Relaxed structures from a DFT study of rutile TiO2 with 2 Al for Ti and 1 O vacancy in 8 formula units; lowest arrangement found, (101) film at 0% biaxial strain

They can include metastable forms, forms that only their symmetry keeps from distorting, and reference structures, such as a clean host or a free molecule. Many lattices were held, and may come from another functional. Learned potentials proposed many of the starting structures, and made any amorphous part.

A crystal, started in the rutile structure (Al2Ti6O15), relaxed in PBEsol while clamped as a (101) film:
{"group": "Cm", "cell": {"a": 13.428, "b": 6.325, "c": 6.539, "beta": 118.58}, "sites": [["Al", "2a", 0.3664, 0.5, 0.3643], ["Al", "2a", 0.3946, 0, 0.9161], ["O", "2a", 0.0062, 0.5, 0.2109], ["O", "2a", 0.251, 0.5, 0.0523], ["O", "2a", 0.2513, 0.5, 0.4479], ["O", "2a", 0.2541, 0, 0.9028], ["O", "2a", 0.4879, 0.5, 0.6851], ["O", "2a", 0.4936, 0.5, 0.302], ["O", "2a", 0.4971, 0, 0.8046], ["O", "4b", 0.125, 0.2992, 0.6242], ["O", "4b", 0.1294, 0.1907, 0.1243], ["O", "4b", 0.3682, 0.1956, 0.3663], ["O", "4b", 0.3769, 0.2971, 0.8746], ["Ti", "2a", 0.0999, 0, 0.6201], ["Ti", "2a", 0.1305, 0.5, 0.158], ["Ti", "2a", 0.2503, 0.5, 0.7669], ["Ti", "2a", 0.2515, 0, 0.1796], ["Ti", "2a", 0.4942, 0, 0.5213], ["Ti", "2a", 0.4965, 0.5, 0.0129]]}

A crystal, started in the rutile structure (Al2Ti6O15), relaxed in r2SCAN+rVV10 while clamped as a (101) film:
{"group": "Cm", "cell": {"a": 13.43, "b": 6.316, "c": 6.508, "beta": 118.38}, "sites": [["Al", "2a", 0.3664, 0.5, 0.3651], ["Al", "2a", 0.3944, 0, 0.9153], ["O", "2a", 0.0051, 0.5, 0.2096], ["O", "2a", 0.2513, 0.5, 0.0534], ["O", "2a", 0.2516, 0.5, 0.4482], ["O", "2a", 0.2546, 0, 0.9041], ["O", "2a", 0.4883, 0.5, 0.685], ["O", "2a", 0.4923, 0.5, 0.3009], ["O", "2a", 0.4976, 0, 0.8056], ["O", "4b", 0.1251, 0.2989, 0.6233], ["O", "4b", 0.1292, 0.1905, 0.1258], ["O", "4b", 0.3682, 0.1962, 0.3681], ["O", "4b", 0.3767, 0.2961, 0.8736], ["Ti", "2a", 0.1004, 0, 0.6192], ["Ti", "2a", 0.1304, 0.5, 0.1567], ["Ti", "2a", 0.2509, 0.5, 0.7654], ["Ti", "2a", 0.2518, 0, 0.1818], ["Ti", "2a", 0.4943, 0, 0.5199], ["Ti", "2a", 0.4963, 0.5, 0.0122]]}

A crystal, started in the rutile structure (Al2Ti6O15), relaxed in LDA while clamped as a (101) film:
{"group": "Cm", "cell": {"a": 13.325, "b": 6.275, "c": 6.464, "beta": 118.51}, "sites": [["Al", "2a", 0.3662, 0.5, 0.365], ["Al", "2a", 0.3944, 0, 0.9154], ["O", "2a", 0.006, 0.5, 0.2121], ["O", "2a", 0.2505, 0.5, 0.0523], ["O", "2a", 0.2511, 0.5, 0.4491], ["O", "2a", 0.254, 0, 0.9029], ["O", "2a", 0.4876, 0.5, 0.6864], ["O", "2a", 0.4929, 0.5, 0.3016], ["O", "2a", 0.4986, 0, 0.8068], ["O", "4b", 0.1249, 0.2988, 0.6238], ["O", "4b", 0.1293, 0.1907, 0.1253], ["O", "4b", 0.3682, 0.1961, 0.3675], ["O", "4b", 0.3766, 0.2964, 0.874], ["Ti", "2a", 0.1001, 0, 0.6206], ["Ti", "2a", 0.1302, 0.5, 0.1541], ["Ti", "2a", 0.2508, 0.5, 0.7637], ["Ti", "2a", 0.2516, 0, 0.1812], ["Ti", "2a", 0.4948, 0, 0.5189], ["Ti", "2a", 0.4969, 0.5, 0.0125]]}
